Relaxed crystal structures

La2Pd6Si (Immm), relaxed in r2SCAN:
{"group": "Immm", "cell": {"a": 5.931, "b": 6.48, "c": 8.818}, "sites": [["La", "4i", 0, 0, 0.2389], ["Pd", "4j", 0.5, 0, 0.2718], ["Pd", "8n", 0.2398, 0.2825, 0], ["Si", "2b", 0, 0.5, 0.5]]}

Ba2Pd6Si (R-3m), relaxed in r2SCAN:
{"group": "R-3m", "cell": {"a": 5.992, "c": 17.133}, "sites": [["Ba", "6c", 0, 0, 0.2702], ["Pd", "18h", 0.166, 0.834, 0.1022], ["Si", "3a", 0, 0, 0]]}

Sr2Pd6Si (R-3m), relaxed in r2SCAN:
{"group": "R-3m", "cell": {"a": 5.906, "c": 16.587}, "sites": [["Sr", "6c", 0, 0, 0.2675], ["Pd", "18h", 0.1689, 0.8311, 0.0998], ["Si", "3a", 0, 0, 0]]}

Eu2Pd6Si (R-3m), relaxed in r2SCAN:
{"group": "R-3m", "cell": {"a": 5.851, "c": 16.518}, "sites": [["Eu", "6c", 0, 0, 0.2667], ["Pd", "18h", 0.1703, 0.8297, 0.0991], ["Si", "3a", 0, 0, 0]]}

Sr2Pt6Si (R-3m), relaxed in r2SCAN:
{"group": "R-3m", "cell": {"a": 5.735, "c": 17.559}, "sites": [["Sr", "6c", 0, 0, 0.2813], ["Pt", "18h", 0.1643, 0.8357, 0.104], ["Si", "3a", 0, 0, 0]]}

Yb2Pd6Si (R-3m), relaxed in LDA:
{"group": "R-3m", "cell": {"a": 5.672, "c": 15.929}, "sites": [["Yb", "6c", 0, 0, 0.2662], ["Pd", "18h", 0.1714, 0.8286, 0.0982], ["Si", "3a", 0, 0, 0]]}

Ca2Pd6Si (R-3m), relaxed in LDA:
{"group": "R-3m", "cell": {"a": 5.87, "c": 14.91}, "sites": [["Ca", "6c", 0, 0, 0.2538], ["Pd", "18h", 0.1775, 0.8225, 0.0922], ["Si", "3a", 0, 0, 0]]}

Ca2Pd6Si (R-3m), relaxed in r2SCAN:
{"group": "R-3m", "cell": {"a": 5.825, "c": 16.045}, "sites": [["Ca", "6c", 0, 0, 0.2639], ["Pd", "18h", 0.1715, 0.8285, 0.0973], ["Si", "3a", 0, 0, 0]]}

Ba2Pd6Si (P-3m1), relaxed in r2SCAN:
{"group": "P-3m1", "cell": {"a": 5.957, "c": 5.873}, "sites": [["Ba", "2d", "1/3", "2/3", 0.8067], ["Pd", "6i", 0.1628, 0.8372, 0.3007], ["Si", "1a", 0, 0, 0]]}

Sr2Pd6Si (P-3m1), relaxed in r2SCAN:
{"group": "P-3m1", "cell": {"a": 5.83, "c": 5.709}, "sites": [["Sr", "2d", "1/3", "2/3", 0.8174], ["Pd", "6i", 0.167, 0.833, 0.3], ["Si", "1a", 0, 0, 0]]}

La2Pt6Si (R-3m), relaxed in LDA:
{"group": "R-3m", "cell": {"a": 5.668, "c": 17.352}, "sites": [["La", "6c", 0, 0, 0.2751], ["Pt", "18h", 0.1677, 0.8323, 0.1021], ["Si", "3a", 0, 0, 0]]}

Ac2Pd6Si (R-3m), relaxed in r2SCAN:
{"group": "R-3m", "cell": {"a": 6.015, "c": 16.951}, "sites": [["Ac", "6c", 0, 0, 0.2626], ["Pd", "18h", 0.1714, 0.8286, 0.0992], ["Si", "3a", 0, 0, 0]]}

La2Pd6Si (R-3m), relaxed in r2SCAN:
{"group": "R-3m", "cell": {"a": 5.809, "c": 17.262}, "sites": [["La", "6c", 0, 0, 0.2656], ["Pd", "18h", 0.17, 0.83, 0.1003], ["Si", "3a", 0, 0, 0]]}

Ac2Pd6Si (P4mm), relaxed in r2SCAN:
{"group": "P4mm", "cell": {"a": 4.323, "c": 9.491}, "sites": [["Ac", "1b", 0.5, 0.5, 0.041], ["Ac", "1b", 0.5, 0.5, 0.5618], ["Pd", "1a", 0, 0, -0.0353], ["Pd", "1a", 0, 0, 0.558], ["Pd", "2c", 0.5, 0, 0.3291], ["Pd", "2c", 0.5, 0, 0.7809], ["Si", "1a", 0, 0, 0.214]]}

Ac2Pd6Si (P-3m1), relaxed in r2SCAN:
{"group": "P-3m1", "cell": {"a": 5.907, "c": 5.877}, "sites": [["Ac", "2d", "1/3", "2/3", 0.8034], ["Pd", "6i", 0.1672, 0.8328, 0.3007], ["Si", "1a", 0, 0, 0]]}

Ba2Pd6Si (Immm), relaxed in r2SCAN:
{"group": "Immm", "cell": {"a": 6.061, "b": 6.635, "c": 8.854}, "sites": [["Ba", "4i", 0, 0, 0.2336], ["Pd", "4j", 0.5, 0, 0.2741], ["Pd", "8n", 0.2467, 0.2834, 0], ["Si", "2b", 0, 0.5, 0.5]]}

Ac2Pd6Si (Pmmn), relaxed in LDA:
{"group": "Pmmn", "origin": 2, "cell": {"a": 5.961, "b": 8.613, "c": 6.495}, "sites": [["Ac", "4e", 0.25, 0.5157, 0.2289], ["Pd", "4e", 0.25, 0.5198, 0.6951], ["Pd", "4f", 0.0105, 0.25, 0.4982], ["Pd", "4f", 0.5266, 0.25, 0.0732], ["Si", "2a", 0.25, 0.25, 0.8044]]}

La2Pt6Si (P4mm), relaxed in LDA:
{"group": "P4mm", "cell": {"a": 4.1, "c": 9.604}, "sites": [["La", "1b", 0.5, 0.5, 0.041], ["La", "1b", 0.5, 0.5, 0.5748], ["Pt", "1a", 0, 0, 0.9804], ["Pt", "1a", 0, 0, 0.5714], ["Pt", "2c", 0.5, 0, 0.3434], ["Pt", "2c", 0.5, 0, 0.7925], ["Si", "1a", 0, 0, 0.2166]]}

K2Pd6Si (Fm-3m), relaxed in r2SCAN:
{"group": "Fm-3m", "cell": {"a": 8.697}, "sites": [["K", "8c", 0.25, 0.25, 0.25], ["Pd", "24e", 0.2686, 0, 0], ["Si", "4a", 0, 0, 0]]}
